Relaxed structures: I4/mmm Bi2O2Se(103) on F-43m ZnS(110)

2 cells of Bi2O2Se(103) on 3 of ZnS(110), with [010] along [1-10]; the film is strained by −2.2% and −4.6% in the plane and +4.9% along its normal. The learned potential PET-MAD placed the film on the substrate, for up to three pairs of terminations. DFT then relaxed up to 6 Å on each side of the interface, with the rest of the substrate held and the rest of the film rigid, and the same atoms of each slab alone.

The strained slab of I4/mmm Bi2O2Se(103) alone (32 Bi, 32 O and 16 Se atoms), relaxed in r2SCAN+rVV10:
80
Lattice="3.7975 0 0 0 16.1114 0 0 0 35.84" pbc="T T F"
O 2.861 8.009 6.869
O 0.962 16.065 6.869
Bi 0.961 2.345 7.582
Bi 2.86 10.4 7.582
Bi 0.964 7.238 7.721
Bi 2.862 15.294 7.721
Se 2.86 4.521 7.817
Se 0.961 12.577 7.817
O 2.86 1.25 8.432
O 0.961 9.305 8.432
O 0.961 2.511 9.791
O 2.86 10.566 9.791
Bi 0.961 4.792 10.45
Se 2.859 7.204 10.494
Bi 2.859 12.848 10.45
Se 0.96 15.259 10.494
Bi 2.86 1.591 10.672
Bi 0.961 9.646 10.672
O 2.859 3.801 11.348
O 0.961 11.857 11.348
O 0.96 5.137 12.726
O 2.859 13.192 12.726
Bi 0.959 7.388 13.42
Bi 2.858 15.444 13.42
Se 0.959 1.733 13.5
Se 2.858 9.789 13.5
Bi 2.859 4.168 13.574
Bi 0.961 12.223 13.574
O 2.858 6.4 14.271
O 0.96 14.456 14.271
O 0.96 7.694 15.674
O 2.859 15.749 15.674
Bi 2.858 1.889 16.368
Se 0.959 4.29 16.448
Bi 0.959 9.945 16.368
Se 2.858 12.346 16.448
Bi 2.859 6.725 16.522
Bi 0.961 14.78 16.522
O 0.96 0.901 17.219
O 2.858 8.957 17.219
O 2.859 2.195 18.622
O 0.96 10.251 18.622
Bi 2.858 4.446 19.316
Bi 0.959 12.502 19.316
Se 0.959 6.847 19.396
Se 2.858 14.903 19.396
Bi 0.961 1.226 19.47
Bi 2.859 9.282 19.47
O 0.96 3.458 20.167
O 2.858 11.514 20.167
O 2.859 4.752 21.57
O 0.96 12.808 21.57
Se 2.858 1.348 22.344
Bi 2.858 7.003 22.264
Se 0.959 9.404 22.344
Bi 0.959 15.059 22.264
Bi 0.961 3.783 22.418
Bi 2.859 11.839 22.418
O 0.96 6.016 23.115
O 2.858 14.071 23.115
O 2.859 7.354 24.489
O 0.96 15.41 24.489
Bi 0.96 1.525 25.138
Bi 2.858 9.581 25.138
Se 2.858 3.93 25.316
Se 0.959 11.986 25.316
Bi 0.964 6.378 25.409
Bi 2.863 14.434 25.409
O 2.858 0.584 26.027
O 0.959 8.64 26.027
O 0.959 1.84 27.404
O 2.858 9.896 27.404
Se 2.859 6.6 28.009
Se 0.961 14.656 28.009
Bi 0.965 3.939 28.08
Bi 2.863 11.995 28.08
Bi 2.859 0.79 28.244
Bi 0.961 8.846 28.244
O 2.86 3.111 28.922
O 0.961 11.166 28.922
